Relaxed point defects in BiCaIMg (P3m1)

Each is one defect in a periodic cell, named by the atoms that it adds and removes. Nearby atoms may have rearranged, and its site needn't be the most stable one. Unless it was free, the lattice is the bulk crystal's, which may come from another functional.

One I vacancy (Bi18Ca18I17Mg18, net moment 1 μB), relaxed in r2SCAN+rVV10:
71
Lattice="-13.8605 0 0 6.9302 -12.0035 0 -20.7907 12.0035 15.0791" pbc="T T T"
Bi 0 -7.999 0.036
Bi -11.553 -4.003 0.036
Bi -2.307 -4.003 0.036
Bi -9.227 -8.01 0.12
Bi -4.633 -8.01 0.12
Bi -6.93 -4.009 0.053
Bi -13.86 0.015 0.12
Bi -9.247 0.004 0.053
Bi -4.613 0.004 0.053
Ca -11.568 -6.658 1.828
Ca -2.292 -6.658 1.828
Ca -13.86 -2.688 1.828
Ca -9.24 -2.667 1.816
Ca -4.62 -2.667 1.816
Ca -6.93 1.334 1.816
Ca -6.93 -6.644 1.871
Ca -16.191 1.322 1.871
Ca -11.529 1.322 1.871
I -13.86 -5.335 3.726
I -9.254 -5.316 3.715
I -4.606 -5.316 3.715
I -16.18 -1.355 3.715
I -11.541 -1.355 3.715
I -6.93 -1.334 3.711
I -18.504 2.67 3.715
I -9.217 2.67 3.715
Mg -13.86 2.667 6.208
Mg -13.86 -5.335 6.624
Mg -9.238 -5.331 6.607
Mg -4.622 -5.331 6.607
Mg -16.175 -1.334 6.607
Mg -11.546 -1.334 6.607
Mg -6.93 -1.334 6.609
Mg -18.482 2.664 6.607
Mg -9.238 2.664 6.607
Bi -13.86 0.053 7.501
Bi -16.125 3.975 7.501
Bi -11.596 3.975 7.501
Bi -16.174 -3.999 7.6
Bi -11.547 -3.999 7.6
Bi -6.93 -3.998 7.607
Bi -18.483 -0.002 7.607
Bi -9.237 -0.002 7.607
Bi -20.791 3.997 7.6
Ca -13.86 -2.632 9.33
Ca -16.138 1.353 9.319
Ca -11.583 1.353 9.319
Ca -23.132 5.317 9.33
Ca -18.45 5.317 9.33
Ca -13.86 5.297 9.319
Ca -18.476 -2.67 9.379
Ca -9.244 -2.67 9.379
Ca -20.791 1.338 9.379
I -20.791 6.669 11.218
I -20.791 -1.334 11.267
I -16.15 -1.307 11.252
I -11.571 -1.307 11.252
I -23.134 2.672 11.252
I -18.447 2.672 11.252
I -13.86 2.667 11.265
I -25.424 6.637 11.252
I -16.158 6.637 11.252
Mg -23.116 2.674 14.147
Mg -18.466 2.674 14.147
Mg -30.03 6.652 14.147
Mg -25.412 6.652 14.147
Mg -20.791 6.669 14.102
Mg -32.354 10.679 14.147
Mg -27.721 10.67 14.15
Mg -23.087 10.679 14.147
Mg -27.721 2.667 14.171
